Relaxed surfaces of LaBiOSSe (P4/nmm)

Miller indices refer to the conventional cell with roughly a = 4.1 Å, c = 14.3 Å. A slab's termination, or an adsorbate's site, needn't be the most stable one. Unless it was free, the lattice is the bulk crystal's, which may come from another functional.

A (001) slab (2 Bi, 2 La, 2 O, 2 S and 2 Se atoms), relaxed in r2SCAN+rVV10 with the first 4 atoms held:
10
Lattice="4.051 0 0 0 4.051 0 0 0 27.1506" pbc="T T F"
La 1.013 1.013 12.333
O 3.038 1.013 13.575
O 1.013 3.038 13.575
La 3.038 3.038 14.817
S 1.013 1.013 7.892
Bi 3.038 3.038 8.19
Se 3.038 3.038 10.789
Se 1.013 1.013 16.362
Bi 1.013 1.013 18.961
S 3.038 3.038 19.259
